Relaxed structures from a DFT study of an O vacancy near the interface of SiO2 on Si0.75Ge0.25(001) strained to Si

They can include metastable forms and reference structures, such as a clean host or a free molecule. Learned potentials proposed many of the starting structures, and made any amorphous part.

A periodic cell (Ge20H6O68Si113), relaxed in HSE06:
207
Lattice="10.8886 0 0 0 10.8886 0 0.5327 0.1803 30.2467" pbc="T T T"
O 2.782 8.165 0.14
O 8.291 2.701 0.261
Si 4.389 4.095 0.602
Si 1.632 7.057 0.566
Si 3.88 9.304 0.625
Si 1.212 1.323 0.669
Si 7.435 7.381 0.744
Si 9.141 9.109 0.711
Si 7.214 1.563 0.776
Si 9.401 3.769 0.851
Si 2.801 5.394 1.827
Si 2.732 0.018 1.932
Si 0.071 8.173 1.938
Si 5.552 8.199 1.923
Si 8.283 5.523 1.964
Si 5.643 2.761 2.051
Si 8.272 10.837 2.078
Si 10.889 2.597 2.192
Si 4.182 6.765 3.241
Si 4.153 1.385 3.288
Si 1.48 4.059 3.304
Si 1.43 9.526 3.331
Si 6.965 4.143 3.392
Si 9.669 6.798 3.363
Si 6.83 9.539 3.387
Si 9.575 1.261 3.522
Si 2.85 8.162 4.637
Si 2.85 2.75 4.697
Ge 0.12 5.405 4.743
Ge 5.507 5.444 4.738
Si 8.274 8.183 4.697
Si 8.28 2.751 4.773
Ge 0.096 10.803 4.833
Ge 5.473 10.906 4.755
Ge 1.497 1.384 6.139
Si 4.166 4.069 6.146
Ge 1.516 6.827 6.119
Ge 6.926 6.834 6.137
Si 4.136 9.492 6.124
Ge 6.896 1.402 6.16
Si 9.643 4.052 6.166
Si 9.583 9.467 6.187
Si 10.997 2.722 7.547
Si 5.527 2.755 7.542
Si 2.852 5.441 7.532
Si 8.291 5.425 7.511
Si 10.987 8.149 7.523
Si 5.528 8.194 7.518
Si 2.832 10.867 7.52
Si 8.269 10.884 7.534
Si 4.17 1.378 8.864
Si 9.619 1.368 8.905
Si 1.5 4.064 8.886
Si 6.938 4.079 8.889
Si 4.19 6.829 8.899
Si 9.639 6.787 8.874
Si 1.466 9.509 8.877
Si 6.904 9.532 8.889
Si 8.291 8.164 10.213
Si 2.874 2.741 10.264
Si 8.289 2.747 10.285
Ge 5.565 5.441 10.28
Ge 10.996 5.405 10.267
Si 2.841 8.2 10.268
Ge 5.516 10.912 10.266
Ge 10.986 10.862 10.283
Si 9.597 9.472 11.642
Ge 1.528 1.37 11.673
Ge 6.884 1.418 11.704
Si 4.213 4.072 11.688
Si 9.648 4.064 11.698
Ge 1.51 6.793 11.676
Ge 6.971 6.834 11.69
Si 4.157 9.566 11.679
Si 11.04 2.726 13.04
Si 10.945 8.116 13.015
Si 5.552 8.24 12.994
Si 8.227 10.824 12.981
Si 2.916 5.438 13.071
Si 8.333 5.437 13.09
Si 2.858 10.907 13.133
Si 5.53 2.792 13.162
Si 9.616 1.292 14.238
Si 1.438 9.436 14.333
Si 1.559 4.059 14.405
Si 4.272 6.894 14.38
Si 6.88 9.531 14.421
Si 6.976 4.145 14.499
Si 9.646 6.807 14.491
Si 4.178 1.427 14.561
Si 10.898 10.759 15.583
Si 8.386 2.662 15.677
Si 2.841 8.18 15.731
Ge 11.103 5.426 15.803
Si 8.264 8.22 15.797
Ge 5.773 5.75 15.856
Ge 5.591 10.932 15.897
Si 3.016 2.974 15.955
O 1.055 0.882 16.334
Si 10.08 3.632 16.959
Si 7.314 1.183 17.134
Si 4.21 4.6 17.095
Si 1.83 6.584 17.121
Si 4.003 9.639 17.139
Si 9.413 9.761 17.076
O 2.304 2.627 17.449
Si 0.795 2.015 17.46
Ge 6.945 7.199 17.517
O 8.375 10.919 17.627
O 3.03 5.604 17.653
H 3.058 10.572 17.808
H 9.627 4.013 18.308
O 6.824 2.041 18.431
O 5.027 3.987 18.364
O 1.115 7.234 18.428
O 9.998 8.972 18.389
Si 5.406 8.626 18.677
O 11.17 1.252 18.792
Si 6.341 3.427 19.109
O 7.561 4.501 19.142
O 9.613 6.436 19.184
Si 10.645 7.696 19.155
Si 8.037 6.044 19.389
O 6.063 9.87 19.549
O 4.805 7.597 19.811
Si 10.978 1.27 20.393
O 5.903 3.134 20.619
O 11.05 8.177 20.642
O 9.417 1.245 20.863
O 0.792 2.623 20.883
O 7.804 6.332 20.983
O 0.763 10.795 20.972
O 4.767 0.796 21.08
Si 5.774 10.428 21.051
O 3.36 2.956 21.346
Si 4.645 7.704 21.423
Si 4.828 2.35 21.525
O 1.706 4.986 21.614
Si 10.998 9.459 21.62
O 7.147 10.942 21.722
Si 1.869 3.369 21.812
O 3.124 7.304 21.784
O 5.057 9.214 21.861
O 9.44 9.759 21.949
Si 8.707 0.309 21.995
O 5.592 6.675 22.216
Si 7.095 6.141 22.432
Si 2.415 6.081 22.568
O 7.087 4.597 22.93
O 5.384 2.521 23.036
O 0.875 9.142 22.995
O 1.525 2.879 23.308
O 8.94 0.985 23.447
O 3.538 5.24 23.371
O 7.778 7.037 23.597
O 1.394 6.672 23.662
Si 6.329 3.522 23.887
H 1.978 3.277 24.056
Si 0.739 8.052 24.176
O 10.098 7.745 24.508
O 7.377 2.637 24.744
Si 8.348 1.337 24.918
O 5.391 4.341 24.923
Si 3.973 5.103 24.91
Si 8.646 7.256 24.945
O 7.439 10.916 25.358
O 1.449 8.617 25.49
O 2.776 4.201 25.556
O 4.118 6.577 25.55
O 8.726 5.836 25.73
O 8.061 8.411 25.928
O 5.56 8.847 25.92
H 2.842 10.643 26.081
Si 6.991 9.597 26.21
O 0.715 2.636 26.26
Si 10.043 2.158 26.58
Si 4.635 7.688 26.614
Si 2.204 9.45 26.647
Si 1.98 3.509 26.791
O 9.329 3.554 27.068
Si 8.946 5.132 27.17
O 3.35 8.447 27.243
O 3.06 2.575 27.554
O 5.207 4.157 27.626
O 10.2 0.994 27.729
O 5.46 6.839 27.732
O 6.906 10.146 27.736
O 1.541 4.696 27.78
O 1.133 9.914 27.771
O 5.342 1.441 27.949
O 10.136 5.956 27.924
O 7.575 5.259 28.008
Si 4.517 2.806 28.22
Si 6.003 5.418 28.294
Si 6.108 0.241 28.74
Si 10.978 10.78 28.657
Si 0.542 5.473 28.774
O 9.938 9.765 29.387
O 1.374 6.672 29.476
H 7.695 7.292 29.561
O 5.038 10.228 29.553
O 7.159 0.959 29.722
O 4.406 3.105 29.808
O 0.859 0.608 29.873
O 10.891 4.437 29.875
O 5.747 5.346 29.9
H 2.392 2.53 30.104

A periodic cell (Ge40H12O137Si226, charge +2), relaxed in HSE06:
415
Lattice="10.8886 10.8886 0 -10.8886 10.8886 0 0.5327 0.1803 30.2467" pbc="T T T"
O 2.771 18.99 0.143
O 2.838 8.175 0.178
O -2.585 13.486 0.177
O -2.55 2.696 0.277
Si 1.673 7.09 0.62
Si -6.983 9.248 0.571
Si 3.98 9.269 0.654
Si -9.611 12.143 0.696
Si 1.393 12.066 0.72
Si -3.689 12.348 0.728
Si -1.437 14.514 0.733
Si -6.5 15.027 0.657
Si 4.466 14.994 0.703
Si 1.647 17.919 0.734
Si -3.42 7.352 0.795
Si -1.732 9.077 0.784
Si 7.277 12.434 0.794
Si -3.408 18.266 0.762
Si -1.727 19.994 0.774
Si -1.436 3.771 0.851
Si 2.825 5.424 1.887
Si -5.312 8.188 1.922
Si -8.059 10.885 1.929
Si 2.875 16.282 1.918
Si -2.492 16.374 1.855
Si -2.55 5.504 1.999
Si 0.114 8.19 1.99
Si 5.617 8.171 1.972
Si 2.901 10.868 2.023
Si -5.213 13.617 2.009
Si 0.106 19.107 2.012
Si -2.598 10.822 2.102
Si 8.32 10.84 2.128
Si 0.131 13.46 2.102
Si 5.721 13.629 2.102
Si 0.08 2.607 2.171
Si 1.519 4.06 3.329
Si -6.649 6.782 3.291
Si 4.225 6.769 3.281
Si -6.675 12.26 3.293
Si 1.527 14.934 3.322
Si -3.836 14.992 3.312
Si -1.171 17.655 3.348
Si -3.862 4.138 3.429
Si -1.172 6.793 3.39
Si -4.042 9.527 3.402
Si 1.499 9.526 3.362
Si 6.875 9.536 3.42
Si -9.389 9.554 3.358
Si 4.249 12.273 3.358
Si -1.252 12.175 3.466
Si 9.647 12.173 3.524
Si -7.999 8.169 4.669
Si -2.586 8.174 4.708
Si 2.896 8.157 4.685
Si -7.994 13.625 4.7
Si -2.548 13.637 4.75
Si 2.888 13.621 4.725
Ge -5.294 16.31 4.699
Ge 0.158 16.28 4.749
Si -2.577 19.04 4.697
Si -2.548 2.747 4.799
Ge -5.325 5.445 4.761
Ge 0.161 5.401 4.769
Ge 0.144 10.829 4.814
Ge -5.374 10.904 4.773
Ge 5.541 10.895 4.811
Ge 0.152 21.714 4.844
Ge 1.553 6.818 6.141
Si -6.716 9.502 6.14
Ge -3.94 12.29 6.148
Si -6.656 14.95 6.118
Si 4.204 14.964 6.15
Ge -3.927 17.707 6.141
Ge 1.55 17.708 6.124
Si -1.203 4.056 6.188
Ge -3.925 6.836 6.162
Si -1.266 9.483 6.164
Si 4.178 9.496 6.154
Ge -9.348 12.281 6.16
Ge 1.527 12.27 6.161
Ge 6.956 12.289 6.189
Si -1.21 14.939 6.165
Si -1.254 20.348 6.166
Si -2.563 5.423 7.528
Si 2.908 5.428 7.524
Si -5.333 8.198 7.53
Si 0.124 8.159 7.516
Si 5.564 8.183 7.53
Si -8.023 10.866 7.535
Si -2.579 10.882 7.53
Si 2.863 10.865 7.54
Si 8.321 10.865 7.538
Si -5.317 13.64 7.531
Si 5.561 13.646 7.544
Si -2.562 16.306 7.517
Si 2.886 16.327 7.539
Si 0.129 19.034 7.521
Si 0.145 2.725 7.564
Si 0.135 13.614 7.557
Si 1.542 4.065 8.885
Si -1.226 6.8 8.872
Si 4.217 6.824 8.901
Si -3.956 9.536 8.884
Si 1.488 9.507 8.878
Si 6.942 9.527 8.891
Si -6.685 12.272 8.857
Si -1.246 12.259 8.904
Si 4.197 12.278 8.866
Si 9.651 12.253 8.908
Si -3.921 14.962 8.885
Si 1.528 14.957 8.888
Si 6.962 14.968 8.893
Si -1.223 17.68 8.872
Si 4.211 17.723 8.902
Si 1.493 20.393 8.875
Si -2.585 8.164 10.216
Si -2.569 19.048 10.223
Ge 0.136 5.412 10.254
Si 2.855 8.193 10.267
Ge -5.346 10.916 10.26
Ge 0.12 10.864 10.278
Ge 5.545 10.918 10.257
Si -7.989 13.621 10.264
Si -2.581 13.631 10.288
Si 2.896 13.635 10.271
Si 8.304 13.627 10.285
Ge -5.295 16.326 10.273
Ge 0.135 16.302 10.265
Ge 5.586 16.333 10.278
Si 2.856 19.086 10.274
Ge 0.125 21.745 10.28
Si -1.281 9.481 11.628
Si -1.265 20.368 11.644
Si -1.227 4.069 11.676
Ge -3.911 6.837 11.691
Ge 1.518 6.795 11.676
Si -6.718 9.576 11.664
Si 4.17 9.576 11.654
Ge -9.344 12.252 11.668
Ge -3.991 12.308 11.704
Ge 1.542 12.263 11.664
Ge 6.897 12.311 11.712
Si -6.656 14.959 11.671
Si -1.223 14.959 11.682
Si 4.23 14.975 11.688
Ge -3.902 17.72 11.683
Ge 1.522 17.688 11.685
Si 0.147 2.716 13.018
Si 0.05 8.121 13.002
Si -5.34 8.246 12.987
Si 5.554 8.244 12.967
Si -2.649 10.824 12.976
Si 8.24 10.822 12.981
Si 0.159 13.617 13.024
Si 0.076 19.017 13.028
Si -2.551 5.43 13.078
Si 2.923 5.423 13.052
Si -8.019 10.902 13.129
Si 2.869 10.91 13.115
Si -2.54 16.323 13.076
Si 2.927 16.334 13.079
Si -5.354 13.681 13.152
Si 5.533 13.692 13.167
Si -1.264 12.188 14.224
Si 9.616 12.187 14.24
Si 4.263 6.898 14.337
Si 1.431 9.45 14.301
Si 1.553 4.042 14.372
Si -4.006 9.532 14.407
Si 6.875 9.528 14.401
Si 1.558 14.949 14.391
Si 4.258 17.816 14.389
Si 1.458 20.336 14.355
Si -1.247 6.804 14.472
Si -6.711 12.317 14.545
Si 4.171 12.322 14.549
Si -3.908 15.032 14.472
Si 6.978 15.046 14.504
Si -1.246 17.708 14.476
Si 0.012 10.766 15.57
Si 10.897 10.765 15.588
Si 2.811 8.166 15.678
Si 8.371 13.544 15.684
Si -2.492 13.563 15.658
Ge 0.206 5.407 15.764
Ge 5.768 5.756 15.801
Si -2.636 8.212 15.787
Si 8.246 8.216 15.788
Ge 0.226 16.343 15.774
Si 2.862 19.103 15.79
Si 2.995 2.965 15.927
Ge -5.132 5.78 15.853
Ge -5.281 10.948 15.877
Ge 5.578 10.922 15.874
Si 3.001 13.866 15.944
O 1.055 0.877 16.35
O 1.04 11.786 16.334
Si -0.818 3.635 16.947
Si -0.817 14.569 16.93
Si 4.195 4.609 17.017
Si -1.482 9.754 17.047
Si 1.813 6.567 17.068
Si 3.959 9.626 17.068
Si 9.394 9.756 17.064
Si -3.556 12.077 17.103
Si 7.288 12.055 17.127
Si 4.187 15.505 17.071
Si 1.818 17.486 17.13
Si -6.845 9.701 17.188
O 2.301 2.64 17.436
Si 0.771 12.947 17.425
O 2.288 13.533 17.446
Si 0.791 2.031 17.453
Ge -3.964 7.23 17.533
Ge 6.912 7.178 17.487
O 3.026 5.608 17.606
O -2.514 10.911 17.619
O 8.359 10.912 17.621
O 3.012 16.499 17.659
H 3.024 10.553 17.761
H -7.788 10.652 17.835
H -1.253 4.03 18.297
O -5.86 14.869 18.269
H -1.283 14.939 18.279
O 4.999 14.866 18.326
O 1.081 7.192 18.382
O -0.91 8.951 18.365
O -4.051 12.917 18.417
O 6.778 12.9 18.428
O 1.071 18.09 18.442
O -0.915 19.853 18.379
Si 5.314 8.574 18.601
O 0.277 1.292 18.799
Si -5.437 8.708 18.752
O 0.204 12.204 18.761
O -3.362 4.469 19.116
Si -0.278 7.65 19.097
Si -4.586 14.3 19.054
Si 6.296 14.294 19.081
O -1.321 6.406 19.175
O -3.37 15.366 19.197
O -1.332 17.332 19.224
Si -0.283 18.58 19.159
Si -2.901 6.015 19.358
Si -2.911 16.931 19.375
O 5.913 9.852 19.462
O 4.697 7.557 19.744
O -4.786 9.933 19.748
O -6.086 7.691 19.873
Si -0.036 12.203 20.338
Si -0.096 1.294 20.363
O -5.163 13.946 20.517
O 0.139 8.131 20.591
O 5.805 14.029 20.585
O 0.141 19.089 20.634
O 9.203 12.057 20.693
O -1.641 12.171 20.794
O 3.021 2.969 20.896
O -3.181 6.3 20.947
Si 5.572 10.429 20.939
O 0.562 10.811 20.921
O 0.613 13.535 20.922
O 0.424 2.696 20.954
O -10.28 10.859 20.999
O 4.6 11.715 20.956
O -3.21 17.254 20.955
O -6.339 11.701 21.11
Si -5.336 10.468 21.164
O 3.21 13.886 21.243
Si 4.481 7.716 21.341
Si -6.418 13.32 21.293
Si 4.675 13.258 21.431
Si -6.319 7.717 21.472
Si -0.05 9.43 21.5
O -1.684 9.673 21.632
O 6.951 10.88 21.623
O 1.557 15.889 21.649
Si -0.016 20.375 21.597
Si 1.661 3.386 21.708
O 1.514 5.011 21.667
O 2.959 7.303 21.691
O 4.808 9.249 21.751
O 9.285 9.709 21.841
Si 8.512 11.13 21.84
Si 1.745 14.27 21.805
O 3.047 18.181 21.764
Si -2.24 11.144 21.863
O -5.984 9.248 21.982
O -3.975 11.101 22.095
O 5.457 6.753 22.19
O -5.343 6.728 22.274
Si -3.859 6.101 22.402
Si -3.954 17.036 22.371
Si 2.246 6.144 22.557
Si 2.297 16.993 22.567
O -6.145 13.693 22.837
O -4.063 15.456 22.779
O -3.936 4.557 22.884
O 0.57 9.231 22.957
O 5.174 13.42 22.964
O 0.724 20.088 22.996
O 1.636 2.784 23.201
O 8.703 11.829 23.278
O 1.47 13.729 23.298
O 3.401 5.371 23.38
O -2.106 11.611 23.425
O 3.434 16.152 23.356
O -3.08 6.949 23.54
O 1.24 6.801 23.631
Si -4.972 14.443 23.642
O -3.231 17.796 23.601
O 1.309 17.625 23.664
Si -3.665 11.668 23.846
Si 6.168 14.369 23.817
H 2.055 3.236 23.936
H 1.929 14.107 24.054
Si 0.59 8.172 24.173
O -4.09 13.159 24.165
Si 0.607 18.989 24.165
O -0.925 18.646 24.458
O -0.901 7.864 24.649
Si 8.062 12.089 24.728
O 7.163 13.43 24.659
O -4.218 10.564 24.826
Si 3.846 5.173 24.906
Si -2.335 7.236 24.942
O -5.636 15.245 24.872
O 5.287 15.204 24.894
Si 3.872 15.951 24.878
Si -2.35 18.106 24.915
O 7.169 10.797 25.172
O 1.389 8.816 25.395
O 2.668 4.25 25.526
O 2.688 15.015 25.51
O 1.286 19.549 25.499
O 4.011 6.596 25.625
O 9.286 12.359 25.746
O 3.934 17.341 25.664
O -2.184 5.85 25.764
O -3.118 8.367 25.817
O -2.156 16.713 25.754
O 7.891 8.342 25.886
O -5.677 8.713 26.023
O 5.389 8.862 26.01
Si -4.261 9.469 26.063
H 2.837 10.745 26.145
Si 6.854 9.558 26.172
H -8.017 10.508 26.186
O 0.715 2.712 26.412
Si 2.1 9.574 26.628
Si 4.456 7.722 26.702
Si 2.068 20.285 26.703
Si 1.991 3.596 26.84
Si -6.517 7.541 26.766
Si -0.781 2.26 26.881
O 0.726 13.851 26.914
Si 2.155 14.597 26.96
O -1.574 3.642 27.224
Si -1.918 5.229 27.237
Si -2.009 16.152 27.249
O 3.144 8.489 27.269
O -4.101 10.291 27.445
O -1.739 14.527 27.351
O 3.053 19.149 27.365
O -7.777 13.558 27.532
O 3.204 13.61 27.64
O 0.973 10.104 27.681
O 6.946 10.172 27.672
O 5.424 15.008 27.715
O -5.593 15.096 27.674
O 1.621 4.801 27.833
O 1.873 15.941 27.834
O 1.01 20.856 27.779
O -0.687 6.057 27.914
O -5.597 6.783 27.864
O 5.259 6.902 27.855
O -0.694 16.871 27.942
O 5.383 12.309 28.028
O -5.571 12.393 28.034
Si -0.48 13.735 27.975
O -3.265 5.475 28.085
O 10.29 12.092 28.103
O -3.357 16.45 28.052
Si 4.663 13.714 28.323
Si -6.359 13.78 28.264
O -0.598 12.203 28.399
Si 6.054 16.341 28.402
Si -4.94 16.42 28.371
Si -4.811 11.11 28.664
Si 0.616 16.371 28.739
Si 0.577 5.553 28.802
Si 10.96 10.788 28.808
Si 6.184 11.096 28.76
Si 0.128 10.781 28.873
O -0.032 14.837 29.321
O -0.969 9.746 29.446
O 9.878 9.752 29.434
O -5.827 10.112 29.446
O 1.391 6.739 29.533
H -3.144 7.317 29.601
H 7.707 7.389 29.572
O 5.138 10.163 29.565
O -3.698 11.704 29.67
O 7.239 11.81 29.739
O -6.56 14.108 29.833
H 2.356 2.343 29.936
O -0.001 4.485 29.851
H 2.446 13.149 29.936
O 4.463 14.023 29.896
O 1.163 17.347 29.858
O 5.833 16.241 30.006
O -5.125 16.286 29.974
O 1.057 11.125 30.135
O -9.983 11.242 30.107
